Relaxed structures from a DFT study of the reaction O-H* + SiH3(NiPr2) → O-SiH3* + HNiPr2 (first ligand exchange) on amorphous SiO2 with 4.1 OH per nm²

They can include metastable forms and reference structures, such as a clean host or a free molecule. Learned potentials proposed many of the starting structures, and made any amorphous part.

A slab (C6H29NO60Si30), relaxed in r2SCAN+rVV10 with the first 34 atoms held:
126
Lattice="12.0481 0 0 -0.1842 12.0409 0 0 0 27.5" pbc="T T F"
H 6.495 8.504 6
H 1.397 2.37 6.221
H 5.891 4.253 6.189
H 11.44 11.547 6.235
O 0.269 11.591 6.618
O 0.771 2.226 6.933
O 8.161 3.645 7.092
H 10.633 4.226 7.212
Si 6.606 3.958 7.436
Si 6.571 8.685 7.449
Si 0.771 0.764 7.654
O 7.192 10.182 7.743
H 2.94 4.14 7.884
Si 9.444 3.98 8.027
O 5.941 2.668 8.148
O 7.549 7.546 8.092
O 5.076 8.57 8.086
O 2.237 0.405 8.21
O 6.488 5.182 8.481
O 9.145 0.083 8.704
O 11.695 0.874 8.784
O 9.067 5.368 8.81
O 3.884 10.753 8.875
O 9.703 2.679 8.951
Si 7.654 6.183 8.968
Si 7.948 10.878 9
Si 3.326 0.06 9.347
Si 10.2 1.178 9.301
Si 4.285 9.267 9.312
O 8.806 9.659 9.647
O 2.968 8.441 9.835
O 6.863 11.426 10.101
O 5.329 9.28 10.562
O 2.308 11.819 10.685
Si 3.022 4.296 9.329
O 3.022 5.892 9.453
O 4.469 1.164 9.658
Si 5.364 2.511 9.663
O 4.392 3.748 9.991
O 1.818 3.589 10.154
O 7.318 6.42 10.534
Si 2.848 7.018 10.567
O 6.537 2.597 10.79
O 10.347 1.096 10.903
Si 9.195 9.469 11.218
O 1.398 6.78 11.255
O 11.735 3.278 11.531
O 10.667 10.016 11.531
O 4.131 7.026 11.574
O 9.039 3.181 11.747
Si 1.302 3.316 11.668
O 9 7.955 11.711
Si 7.105 11.484 11.701
Si 10.454 2.375 11.903
Si 4.962 8.395 11.908
Si 7.616 2.427 11.986
Si 7.659 7.072 11.968
Si 2.005 0.282 12.143
O 7.963 0.85 12.072
O 8.165 10.348 12.105
O 1.954 1.92 12.224
O 0.324 11.801 12.39
O 6.404 7.984 12.495
O 1.691 4.584 12.636
Si 1.159 6.135 12.732
O 5.848 11.301 12.701
Si 11.392 10.614 12.848
O 3.971 9.25 12.851
O 7.945 6.025 13.154
O 11.706 6.155 13.338
O 2.762 11.62 13.27
O 10.709 1.87 13.404
O 0.181 9.363 13.433
O 7.114 2.783 13.481
O 1.948 7.208 13.68
O 10.31 11.295 13.883
Si 3.366 10.268 13.955
H 3.813 4.781 14.143
H 5.545 4.422 14.184
H 4.982 6.092 14.228
Si 5.959 11.258 14.348
Si 1.148 8.461 14.382
H 8.011 10.351 14.408
Si 10.299 0.764 14.505
C 4.768 5.08 14.575
Si 8.275 6.377 14.726
O 9.71 7.149 14.748
O 7.151 10.266 14.838
O 6.253 0.722 14.886
O 8.784 1.155 14.942
Si 7.343 1.91 14.856
Si 11.207 6.559 14.865
O 2.284 9.493 14.885
O 4.579 10.677 14.93
H 4.029 2.621 15.001
H 7.072 8.244 15.183
H 2.118 4.159 15.319
O 7.133 7.301 15.393
O 0.162 7.726 15.435
H 1.598 2.495 15.51
O 8.515 5.032 15.579
O 11.296 0.808 15.775
H 7.867 4.317 15.787
O 11.271 5.274 15.84
C 2.224 3.278 15.946
C 3.663 2.773 16.024
H 10.385 4.908 16.001
H 3.109 0.705 16.143
O 7.078 2.904 16.094
C 4.739 5.096 16.096
H 11.297 1.59 16.33
H 6.085 3.153 16.325
H 2.707 5.906 16.271
H 4.006 7.102 16.271
H 5.718 5.45 16.435
C 3.719 6.107 16.62
C 3.683 1.423 16.73
N 4.623 3.712 16.681
H 4.692 1.03 16.847
H 1.834 3.516 16.938
H 3.211 1.483 17.715
H 3.701 6.14 17.711
Si 4.727 3.692 18.442
H 5.619 4.819 18.796
H 5.331 2.422 18.896
H 3.417 3.867 19.123

A slab (C6H29NO60Si30), relaxed in r2SCAN+rVV10 with the first 34 atoms held:
126
Lattice="12.0481 0 0 -0.1842 12.0409 0 0 0 27.5" pbc="T T F"
H 6.495 8.504 6
H 1.397 2.37 6.221
H 5.891 4.253 6.189
H 11.44 11.547 6.235
O 0.269 11.591 6.618
O 0.771 2.226 6.933
O 8.161 3.645 7.092
H 10.633 4.226 7.212
Si 6.606 3.958 7.436
Si 6.571 8.685 7.449
Si 0.771 0.764 7.654
O 7.192 10.182 7.743
H 2.94 4.14 7.884
Si 9.444 3.98 8.027
O 5.941 2.668 8.148
O 7.549 7.546 8.092
O 5.076 8.57 8.086
O 2.237 0.405 8.21
O 6.488 5.182 8.481
O 9.145 0.083 8.704
O 11.695 0.874 8.784
O 9.067 5.368 8.81
O 3.884 10.753 8.875
O 9.703 2.679 8.951
Si 7.654 6.183 8.968
Si 7.948 10.878 9
Si 3.326 0.06 9.347
Si 10.2 1.178 9.301
Si 4.285 9.267 9.312
O 8.806 9.659 9.647
O 2.968 8.441 9.835
O 6.863 11.426 10.101
O 5.329 9.28 10.562
O 2.308 11.819 10.685
Si 3.026 4.298 9.33
O 3.034 5.894 9.446
O 4.469 1.163 9.658
Si 5.364 2.51 9.661
O 4.395 3.747 9.993
O 1.822 3.6 10.161
O 7.323 6.417 10.536
Si 2.852 7.015 10.564
O 6.545 2.591 10.779
O 10.348 1.1 10.904
Si 9.198 9.47 11.218
O 1.404 6.764 11.251
O 11.74 3.282 11.534
O 10.666 10.023 11.536
O 4.135 7.024 11.571
Si 1.308 3.318 11.674
O 9.006 7.956 11.71
Si 7.104 11.483 11.701
O 9.039 3.179 11.758
Si 10.459 2.378 11.906
Si 4.965 8.394 11.908
Si 7.615 2.424 11.982
Si 7.664 7.073 11.969
Si 2.007 0.281 12.144
O 7.964 0.847 12.077
O 8.164 10.346 12.105
O 1.957 1.918 12.222
O 0.327 11.801 12.399
O 6.409 7.986 12.492
O 1.7 4.58 12.651
Si 1.167 6.132 12.734
O 5.849 11.297 12.702
O 3.979 9.244 12.859
Si 11.386 10.622 12.857
O 7.951 6.035 13.163
O 11.715 6.148 13.342
O 2.77 11.611 13.259
O 10.721 1.873 13.405
O 7.085 2.78 13.468
O 0.163 9.368 13.452
O 1.95 7.221 13.668
O 10.3 11.312 13.883
Si 3.37 10.267 13.957
H 3.901 4.947 14.172
H 5.626 4.595 14.309
H 5.057 6.266 14.274
Si 5.965 11.24 14.348
Si 1.147 8.464 14.383
H 8.005 10.315 14.358
Si 10.293 0.78 14.512
C 4.832 5.266 14.644
Si 8.284 6.397 14.733
Si 7.326 1.915 14.842
H 4.055 2.006 14.815
O 9.728 7.15 14.752
O 7.161 10.244 14.823
O 6.281 0.696 14.896
Si 11.22 6.552 14.869
O 2.282 9.497 14.884
O 4.582 10.674 14.935
O 8.79 1.214 14.957
H 7.108 8.286 15.188
H 2.476 1.497 15.426
O 7.163 7.343 15.401
O 0.177 7.715 15.442
H 2.807 3.966 15.513
O 8.506 5.051 15.593
C 3.431 1.947 15.707
O 11.279 0.811 15.792
H 7.841 4.355 15.792
O 11.28 5.266 15.844
H 10.394 4.903 16.01
O 7.014 2.922 16.067
H 6.045 3.177 16.221
C 4.725 5.31 16.164
H 2.69 6.089 16.224
H 3.953 7.321 16.228
C 3.203 3.326 16.304
H 3.922 1.281 16.421
H 11.188 1.531 16.418
H 5.695 5.637 16.554
C 3.683 6.334 16.609
N 4.499 3.945 16.735
H 1.204 2.937 16.979
C 2.147 3.283 17.405
H 3.621 6.399 17.697
H 1.972 4.267 17.84
H 2.422 2.588 18.204
Si 4.961 3.775 18.42
H 6.334 4.317 18.523
H 4.946 2.332 18.756
H 4.097 4.495 19.391

A slab (C6H29NO60Si30), relaxed in r2SCAN+rVV10 with the first 34 atoms held:
126
Lattice="12.0481 0 0 -0.1842 12.0409 0 0 0 27.5" pbc="T T F"
H 6.495 8.504 6
H 1.397 2.37 6.221
H 5.891 4.253 6.189
H 11.44 11.547 6.235
O 0.269 11.591 6.618
O 0.771 2.226 6.933
O 8.161 3.645 7.092
H 10.633 4.226 7.212
Si 6.606 3.958 7.436
Si 6.571 8.685 7.449
Si 0.771 0.764 7.654
O 7.192 10.182 7.743
H 2.94 4.14 7.884
Si 9.444 3.98 8.027
O 5.941 2.668 8.148
O 7.549 7.546 8.092
O 5.076 8.57 8.086
O 2.237 0.405 8.21
O 6.488 5.182 8.481
O 9.145 0.083 8.704
O 11.695 0.874 8.784
O 9.067 5.368 8.81
O 3.884 10.753 8.875
O 9.703 2.679 8.951
Si 7.654 6.183 8.968
Si 7.948 10.878 9
Si 3.326 0.06 9.347
Si 10.2 1.178 9.301
Si 4.285 9.267 9.312
O 8.806 9.659 9.647
O 2.968 8.441 9.835
O 6.863 11.426 10.101
O 5.329 9.28 10.562
O 2.308 11.819 10.685
Si 3.021 4.296 9.329
O 3.02 5.891 9.461
O 4.469 1.164 9.658
Si 5.364 2.511 9.664
O 4.39 3.747 9.992
O 1.814 3.587 10.148
O 7.314 6.422 10.532
Si 2.847 7.021 10.572
O 6.535 2.601 10.793
O 10.348 1.097 10.903
Si 9.193 9.468 11.218
O 1.398 6.787 11.263
O 11.731 3.282 11.53
O 10.667 10.01 11.525
O 4.129 7.031 11.581
O 9.039 3.182 11.75
Si 1.298 3.316 11.661
O 8.998 7.954 11.712
Si 7.105 11.488 11.702
Si 10.452 2.375 11.903
Si 4.964 8.399 11.913
Si 7.615 2.429 11.989
Si 7.658 7.07 11.967
Si 2.003 0.284 12.14
O 7.968 0.853 12.063
O 8.163 10.348 12.106
O 1.951 1.922 12.22
O 0.322 11.801 12.378
O 6.406 7.982 12.499
O 1.692 4.584 12.628
Si 1.163 6.135 12.738
O 5.851 11.317 12.708
Si 11.401 10.606 12.837
O 3.981 9.26 12.859
O 7.946 6.014 13.145
O 11.711 6.153 13.345
O 2.757 11.623 13.267
O 10.714 1.863 13.401
O 0.202 9.357 13.409
O 7.115 2.778 13.486
H 4.078 4.71 13.747
O 1.957 7.202 13.691
O 10.327 11.279 13.882
Si 3.366 10.278 13.959
Si 1.155 8.462 14.377
H 7.994 10.332 14.407
Si 5.957 11.269 14.354
Si 10.305 0.749 14.495
H 5.667 4.498 14.465
C 4.64 4.795 14.679
Si 8.288 6.346 14.719
O 9.708 7.147 14.739
O 7.136 10.263 14.844
O 6.252 0.731 14.905
O 8.783 1.117 14.916
Si 7.358 1.909 14.862
Si 11.21 6.568 14.868
O 2.287 9.495 14.887
O 4.57 10.702 14.937
H 4.633 5.845 14.971
H 1.958 4.327 15.176
H 7.024 8.165 15.184
H 3.936 2.891 15.289
O 7.13 7.231 15.41
O 0.158 7.743 15.431
O 8.566 4.997 15.549
C 3.994 3.893 15.725
O 11.294 0.808 15.773
H 7.936 4.266 15.777
O 11.278 5.294 15.858
H 10.391 4.914 15.99
O 7.154 2.9 16.104
C 2.587 4.364 16.066
H 11.295 1.608 16.301
H 6.167 3.222 16.439
H 2.592 5.397 16.425
H 4.651 0.999 16.6
H 2.979 1.577 16.655
H 2.11 3.743 16.825
N 4.868 3.743 16.941
H 4.831 6.437 17.019
C 3.884 1.428 17.245
Si 5.263 5.266 17.8
C 4.375 2.701 17.92
H 3.65 0.696 18.019
H 6.721 5.315 18.035
H 6.328 1.884 18.373
H 3.542 3.134 18.489
C 5.498 2.364 18.895
H 4.55 5.266 19.102
H 5.886 3.243 19.413
H 5.123 1.679 19.656

A slab (C6H29NO60Si30), relaxed in r2SCAN+rVV10 with the first 34 atoms held:
126
Lattice="12.0481 0 0 -0.1842 12.0409 0 0 0 27.5" pbc="T T F"
H 6.495 8.504 6
H 1.397 2.37 6.221
H 5.891 4.253 6.189
H 11.44 11.547 6.236
O 0.269 11.59 6.618
O 0.771 2.226 6.933
O 8.161 3.645 7.092
H 10.634 4.226 7.212
Si 6.606 3.958 7.436
Si 6.571 8.685 7.449
Si 0.771 0.764 7.654
O 7.192 10.182 7.744
H 2.94 4.14 7.884
Si 9.444 3.98 8.027
O 5.941 2.668 8.148
O 7.549 7.546 8.092
O 5.076 8.57 8.086
O 2.237 0.405 8.21
O 6.488 5.182 8.481
O 9.145 0.083 8.704
O 11.695 0.874 8.784
O 9.067 5.368 8.81
O 3.884 10.753 8.875
O 9.703 2.679 8.951
Si 7.654 6.183 8.968
Si 7.948 10.878 9
Si 3.326 0.06 9.346
Si 10.2 1.178 9.301
Si 4.285 9.267 9.312
O 8.806 9.659 9.647
O 2.968 8.441 9.835
O 6.863 11.426 10.101
O 5.329 9.28 10.562
O 2.308 11.819 10.685
Si 3.007 4.29 9.33
O 2.993 5.885 9.472
O 4.472 1.163 9.662
Si 5.365 2.516 9.669
O 4.377 3.744 9.989
O 1.795 3.574 10.14
O 7.316 6.419 10.534
Si 2.845 7.023 10.576
O 6.533 2.628 10.805
O 10.353 1.094 10.903
Si 9.197 9.468 11.213
O 1.402 6.809 11.289
O 10.689 9.982 11.487
O 11.731 3.269 11.578
O 4.133 7.029 11.577
Si 1.3 3.308 11.662
O 8.996 7.956 11.713
Si 7.109 11.489 11.705
O 9.048 3.173 11.794
Si 10.455 2.348 11.932
Si 4.96 8.401 11.911
O 7.964 0.862 12.034
Si 7.608 2.435 12.007
Si 7.651 7.078 11.965
Si 2.01 0.28 12.14
O 8.183 10.361 12.103
O 1.955 1.914 12.213
O 0.335 11.78 12.367
O 6.405 7.995 12.494
O 1.717 4.581 12.612
Si 1.184 6.122 12.748
O 5.868 11.326 12.731
O 3.968 9.261 12.848
Si 11.437 10.558 12.796
O 7.932 6.038 13.163
O 0.255 9.305 13.338
O 2.764 11.626 13.271
O 10.725 1.794 13.42
O 11.729 6.127 13.361
O 7.111 2.758 13.514
O 1.978 7.161 13.73
O 10.368 11.193 13.86
Si 3.369 10.278 13.957
Si 1.179 8.45 14.365
Si 5.951 11.281 14.383
Si 10.285 0.648 14.474
H 8.007 10.392 14.495
H 2.45 2.923 14.649
Si 8.265 6.441 14.716
O 9.72 7.18 14.715
O 8.735 0.945 14.803
Si 7.373 1.857 14.866
H 0.753 3.332 14.928
Si 11.211 6.591 14.858
O 2.286 9.497 14.886
O 7.127 10.264 14.869
O 4.57 10.681 14.941
O 6.215 0.735 14.958
H 7.029 8.292 15.145
C 1.669 2.98 15.407
O 7.133 7.359 15.383
O 0.151 7.772 15.42
O 8.42 5.085 15.608
O 11.179 0.703 15.822
H 1.495 1.965 15.768
H 9.342 4.959 15.907
O 11.138 5.331 15.863
H 7.598 3.704 16.046
H 2.407 4.872 16.051
O 7.312 2.774 16.172
H 11.895 4.937 16.419
H 10.929 1.355 16.482
H 4.169 3.208 16.494
C 2.129 3.917 16.516
H 10.565 3.198 17.064
C 3.362 3.352 17.215
H 1.728 6.752 17.433
N 1.009 4.265 17.453
H 0.731 2.208 17.611
H 3.146 2.377 17.659
H 3.73 4.016 17.998
C 10.926 3.155 18.095
C 0.402 3.094 18.158
Si 1.292 5.723 18.397
H 10.487 2.286 18.59
H 10.545 4.046 18.599
H 0.011 6.103 19.036
H 2.324 5.587 19.456
C 0.865 2.936 19.605
H 1.951 2.914 19.681
H 0.475 2.004 20.018
H 0.493 3.751 20.233

A slab (H14O60Si30), relaxed in r2SCAN+rVV10 with the first 34 atoms held:
104
Lattice="12.0481 0 0 -0.1842 12.0409 0 0 0 27.5" pbc="T T F"
H 6.495 8.504 6
H 1.397 2.37 6.221
H 5.891 4.253 6.189
H 11.44 11.547 6.235
O 0.269 11.591 6.618
O 0.771 2.226 6.933
O 8.161 3.645 7.092
H 10.633 4.226 7.212
Si 6.606 3.958 7.436
Si 6.571 8.685 7.449
Si 0.771 0.764 7.654
O 7.192 10.182 7.743
H 2.94 4.14 7.884
Si 9.444 3.98 8.027
O 5.941 2.668 8.148
O 7.549 7.546 8.092
O 5.076 8.57 8.086
O 2.237 0.405 8.21
O 6.488 5.182 8.481
O 9.145 0.083 8.704
O 11.695 0.874 8.784
O 9.067 5.368 8.81
O 3.884 10.753 8.875
O 9.703 2.679 8.951
Si 7.654 6.183 8.968
Si 7.948 10.878 9
Si 3.326 0.06 9.347
Si 10.2 1.178 9.301
Si 4.285 9.267 9.312
O 8.806 9.659 9.647
O 2.968 8.441 9.835
O 6.863 11.426 10.101
O 5.329 9.28 10.562
O 2.308 11.819 10.685
Si 3.018 4.295 9.33
O 3.014 5.891 9.456
O 4.47 1.165 9.661
Si 5.368 2.514 9.67
O 4.388 3.748 9.987
O 1.813 3.591 10.16
O 7.324 6.418 10.537
Si 2.854 7.019 10.569
O 6.528 2.619 10.812
O 10.354 1.096 10.901
Si 9.198 9.473 11.215
O 1.41 6.78 11.274
O 11.731 3.28 11.549
O 10.685 9.999 11.5
O 4.138 7.026 11.573
Si 1.3 3.31 11.671
O 9.005 7.96 11.712
Si 7.108 11.49 11.706
O 9.041 3.183 11.768
Si 10.45 2.369 11.907
Si 4.963 8.399 11.91
O 7.969 0.861 12.038
Si 7.61 2.434 12.012
Si 7.66 7.082 11.966
Si 2.015 0.278 12.143
O 8.182 10.362 12.102
O 1.945 1.913 12.226
O 0.34 11.781 12.388
O 6.41 7.998 12.487
O 1.692 4.569 12.651
Si 1.181 6.121 12.743
O 5.866 11.321 12.727
O 3.968 9.252 12.848
Si 11.426 10.571 12.816
O 7.946 6.053 13.171
O 11.716 6.137 13.345
O 2.775 11.62 13.264
O 10.719 1.832 13.399
O 0.222 9.309 13.369
O 7.141 2.76 13.525
O 1.966 7.173 13.713
O 10.366 11.224 13.881
Si 3.375 10.273 13.956
Si 1.173 8.45 14.37
Si 5.957 11.278 14.38
Si 10.301 0.697 14.469
H 8.029 10.433 14.539
Si 8.238 6.465 14.732
O 8.757 0.947 14.829
Si 11.197 6.599 14.836
O 9.708 7.185 14.76
O 6.233 0.731 14.947
Si 7.388 1.857 14.882
O 2.281 9.5 14.88
O 7.136 10.264 14.863
O 4.577 10.674 14.937
H 7.037 8.348 15.138
O 7.111 7.408 15.362
O 0.156 7.746 15.424
H 0.677 2.955 15.643
O 8.344 5.114 15.632
H 1.738 0.803 15.732
O 11.227 0.889 15.772
H 11.816 4.645 15.834
O 11.114 5.304 15.827
H 9.249 4.937 15.936
H 7.531 3.708 16.073
Si 0.586 1.586 16.232
O 7.304 2.764 16.187
H 0.604 1.689 17.703

A slab (H14O60Si30), relaxed in r2SCAN+rVV10 with the first 34 atoms held:
104
Lattice="12.0481 0 0 -0.1842 12.0409 0 0 0 27.5" pbc="T T F"
H 6.495 8.504 6
H 1.397 2.37 6.221
H 5.891 4.253 6.189
H 11.44 11.547 6.235
O 0.269 11.591 6.618
O 0.771 2.226 6.933
O 8.161 3.645 7.092
H 10.633 4.226 7.212
Si 6.606 3.958 7.436
Si 6.571 8.685 7.449
Si 0.771 0.764 7.654
O 7.192 10.182 7.743
H 2.94 4.14 7.884
Si 9.444 3.98 8.027
O 5.941 2.668 8.148
O 7.549 7.546 8.092
O 5.076 8.57 8.086
O 2.237 0.405 8.21
O 6.488 5.182 8.481
O 9.145 0.083 8.704
O 11.695 0.874 8.784
O 9.067 5.368 8.81
O 3.884 10.753 8.875
O 9.703 2.679 8.951
Si 7.654 6.183 8.968
Si 7.948 10.878 9
Si 3.326 0.06 9.347
Si 10.2 1.178 9.301
Si 4.285 9.267 9.312
O 8.806 9.659 9.647
O 2.968 8.441 9.835
O 6.863 11.426 10.101
O 5.329 9.28 10.562
O 2.308 11.819 10.685
Si 3.017 4.295 9.33
O 3.013 5.892 9.458
O 4.47 1.165 9.66
Si 5.367 2.514 9.67
O 4.386 3.748 9.988
O 1.81 3.595 10.16
O 7.321 6.418 10.536
Si 2.853 7.02 10.571
O 6.529 2.621 10.811
O 10.352 1.094 10.902
Si 9.198 9.471 11.214
O 1.41 6.782 11.279
O 10.687 9.989 11.493
O 11.73 3.278 11.552
O 4.136 7.028 11.576
Si 1.298 3.31 11.672
O 9.001 7.958 11.713
Si 7.11 11.49 11.705
O 9.043 3.181 11.774
Si 10.451 2.364 11.912
Si 4.961 8.402 11.911
O 7.967 0.861 12.037
Si 7.61 2.434 12.011
Si 7.655 7.082 11.966
Si 2.012 0.28 12.142
O 8.184 10.363 12.102
O 1.946 1.914 12.221
O 0.336 11.781 12.372
O 6.408 7.999 12.489
O 1.689 4.569 12.653
Si 1.18 6.121 12.747
O 5.868 11.321 12.727
O 3.965 9.257 12.846
Si 11.433 10.565 12.804
O 7.938 6.051 13.171
O 11.715 6.142 13.349
O 2.766 11.624 13.269
O 10.723 1.824 13.404
O 0.238 9.308 13.353
O 7.137 2.759 13.524
O 1.968 7.17 13.719
O 10.369 11.211 13.87
Si 3.373 10.277 13.956
Si 1.177 8.453 14.368
Si 5.957 11.277 14.38
Si 10.304 0.678 14.462
H 8.024 10.418 14.524
Si 8.235 6.466 14.729
O 8.758 0.943 14.819
Si 11.193 6.613 14.836
O 9.701 7.192 14.751
O 6.236 0.729 14.949
Si 7.39 1.854 14.878
O 2.285 9.5 14.883
O 7.135 10.26 14.862
O 4.576 10.676 14.936
H 7.031 8.346 15.138
O 7.108 7.406 15.364
O 0.151 7.762 15.421
O 8.348 5.115 15.631
O 11.235 0.822 15.768
O 11.105 5.331 15.841
H 11.835 4.711 15.933
H 9.252 4.948 15.946
H 7.543 3.705 16.069
O 7.321 2.76 16.186
H 0.534 2.927 16.26
Si 11.677 1.922 16.894
H 10.489 2.633 17.421
H 0.365 1.233 17.97

A slab (H14O60Si30), relaxed in r2SCAN+rVV10 with the first 34 atoms held:
104
Lattice="12.0481 0 0 -0.1842 12.0409 0 0 0 27.5" pbc="T T F"
H 6.495 8.504 6
H 1.397 2.37 6.221
H 5.891 4.253 6.189
H 11.44 11.547 6.235
O 0.269 11.591 6.618
O 0.771 2.226 6.933
O 8.161 3.645 7.092
H 10.633 4.226 7.212
Si 6.606 3.958 7.436
Si 6.571 8.685 7.449
Si 0.771 0.764 7.654
O 7.192 10.182 7.743
H 2.94 4.14 7.884
Si 9.444 3.98 8.027
O 5.941 2.668 8.148
O 7.549 7.546 8.092
O 5.076 8.57 8.086
O 2.237 0.405 8.21
O 6.488 5.182 8.481
O 9.145 0.083 8.704
O 11.695 0.874 8.784
O 9.067 5.368 8.81
O 3.884 10.753 8.875
O 9.703 2.679 8.951
Si 7.654 6.183 8.968
Si 7.948 10.878 9
Si 3.326 0.06 9.347
Si 10.2 1.178 9.301
Si 4.285 9.267 9.312
O 8.806 9.659 9.647
O 2.968 8.441 9.835
O 6.863 11.426 10.101
O 5.329 9.28 10.562
O 2.308 11.819 10.685
Si 3.016 4.294 9.33
O 3.01 5.891 9.456
O 4.47 1.165 9.66
Si 5.367 2.515 9.669
O 4.386 3.749 9.987
O 1.81 3.593 10.16
O 7.323 6.419 10.536
Si 2.853 7.019 10.57
O 6.53 2.622 10.808
O 10.351 1.093 10.902
Si 9.199 9.473 11.214
O 1.41 6.783 11.277
O 10.687 9.995 11.498
O 11.73 3.273 11.552
O 4.138 7.025 11.572
Si 1.298 3.308 11.672
O 9.005 7.96 11.714
Si 7.108 11.489 11.705
O 9.042 3.179 11.776
Si 10.451 2.361 11.915
Si 4.963 8.398 11.909
O 7.961 0.862 12.041
Si 7.607 2.436 12.011
Si 7.659 7.083 11.965
Si 2.016 0.279 12.144
O 8.185 10.364 12.102
O 1.949 1.913 12.223
O 0.341 11.78 12.386
O 6.41 7.997 12.488
O 1.687 4.57 12.653
Si 1.179 6.122 12.744
O 5.866 11.313 12.726
O 3.967 9.25 12.847
Si 11.426 10.571 12.812
O 7.945 6.051 13.169
O 2.778 11.619 13.262
O 10.724 1.826 13.407
O 11.715 6.143 13.351
O 0.224 9.312 13.371
O 7.127 2.766 13.519
O 1.965 7.173 13.716
O 10.367 11.223 13.88
Si 3.378 10.273 13.955
Si 1.175 8.453 14.371
Si 5.958 11.276 14.379
Si 10.295 0.698 14.478
H 8.03 10.431 14.531
Si 8.238 6.459 14.729
O 8.748 0.963 14.82
Si 11.198 6.608 14.84
O 9.705 7.183 14.76
O 6.227 0.73 14.94
Si 7.375 1.863 14.876
O 2.287 9.498 14.881
O 7.14 10.265 14.864
O 4.58 10.668 14.937
H 7.036 8.339 15.141
O 7.111 7.399 15.365
O 0.158 7.752 15.429
O 8.347 5.104 15.624
H 1.651 0.398 15.787
O 11.193 0.869 15.8
O 11.113 5.322 15.842
H 9.248 4.926 15.939
H 11.877 4.76 15.987
H 7.516 3.707 16.074
O 7.276 2.767 16.183
Si 0.411 0.147 16.56
H -0.012 10.727 16.65
H 0.526 0.738 17.909

A slab (H14O60Si30), relaxed in r2SCAN+rVV10 with the first 34 atoms held:
104
Lattice="12.0481 0 0 -0.1842 12.0409 0 0 0 27.5" pbc="T T F"
H 6.495 8.504 6
H 1.397 2.37 6.221
H 5.891 4.253 6.189
H 11.44 11.547 6.236
O 0.269 11.59 6.618
O 0.771 2.226 6.933
O 8.161 3.645 7.092
H 10.634 4.226 7.212
Si 6.606 3.958 7.436
Si 6.571 8.685 7.449
Si 0.771 0.764 7.654
O 7.192 10.182 7.744
H 2.94 4.14 7.884
Si 9.444 3.98 8.027
O 5.941 2.668 8.148
O 7.549 7.546 8.092
O 5.076 8.57 8.086
O 2.237 0.405 8.21
O 6.488 5.182 8.481
O 9.145 0.083 8.704
O 11.695 0.874 8.784
O 9.067 5.368 8.81
O 3.884 10.753 8.875
O 9.703 2.679 8.951
Si 7.654 6.183 8.968
Si 7.948 10.878 9
Si 3.326 0.06 9.346
Si 10.2 1.178 9.301
Si 4.285 9.267 9.312
O 8.806 9.659 9.647
O 2.968 8.441 9.835
O 6.863 11.426 10.101
O 5.329 9.28 10.562
O 2.308 11.819 10.685
Si 3.018 4.295 9.33
O 3.012 5.891 9.456
O 4.47 1.165 9.661
Si 5.367 2.515 9.67
O 4.387 3.749 9.988
O 1.813 3.592 10.16
O 7.326 6.418 10.536
Si 2.854 7.018 10.57
O 6.528 2.62 10.812
O 10.355 1.096 10.902
Si 9.199 9.474 11.214
O 1.411 6.779 11.277
O 10.684 10.001 11.5
O 11.732 3.279 11.551
O 4.139 7.025 11.572
Si 1.301 3.31 11.673
O 9.007 7.96 11.712
Si 7.109 11.491 11.706
O 9.042 3.183 11.77
Si 10.451 2.368 11.908
Si 4.965 8.398 11.91
O 7.97 0.862 12.035
Si 7.61 2.434 12.011
Si 7.662 7.082 11.966
Si 2.017 0.278 12.144
O 8.181 10.362 12.102
O 1.947 1.913 12.226
O 0.342 11.78 12.39
O 6.412 7.997 12.487
O 1.693 4.568 12.654
Si 1.182 6.12 12.746
O 5.868 11.324 12.729
Si 11.427 10.571 12.816
O 3.971 9.25 12.85
O 7.948 6.053 13.171
O 2.78 11.619 13.26
O 10.721 1.831 13.4
O 11.719 6.136 13.352
O 0.221 9.307 13.368
O 7.138 2.759 13.523
O 1.968 7.174 13.714
O 10.367 11.224 13.882
Si 3.378 10.272 13.955
Si 1.174 8.452 14.371
Si 5.957 11.28 14.382
Si 10.298 0.697 14.471
H 8.028 10.432 14.538
Si 8.24 6.467 14.731
O 8.753 0.945 14.825
Si 11.199 6.602 14.842
O 9.709 7.188 14.76
Si 7.386 1.858 14.881
O 2.281 9.503 14.879
O 7.137 10.265 14.864
O 4.578 10.674 14.938
O 6.231 0.732 14.951
H 7.037 8.349 15.136
O 7.112 7.41 15.361
O 0.158 7.75 15.427
H 1.718 0.815 15.532
O 8.346 5.116 15.632
O 11.216 0.889 15.779
H 0.667 2.959 15.757
O 11.11 5.313 15.839
H 11.819 4.663 15.873
H 9.251 4.94 15.939
H 7.536 3.711 16.068
Si 0.611 1.536 16.201
O 7.307 2.768 16.185
H 0.744 1.478 17.668
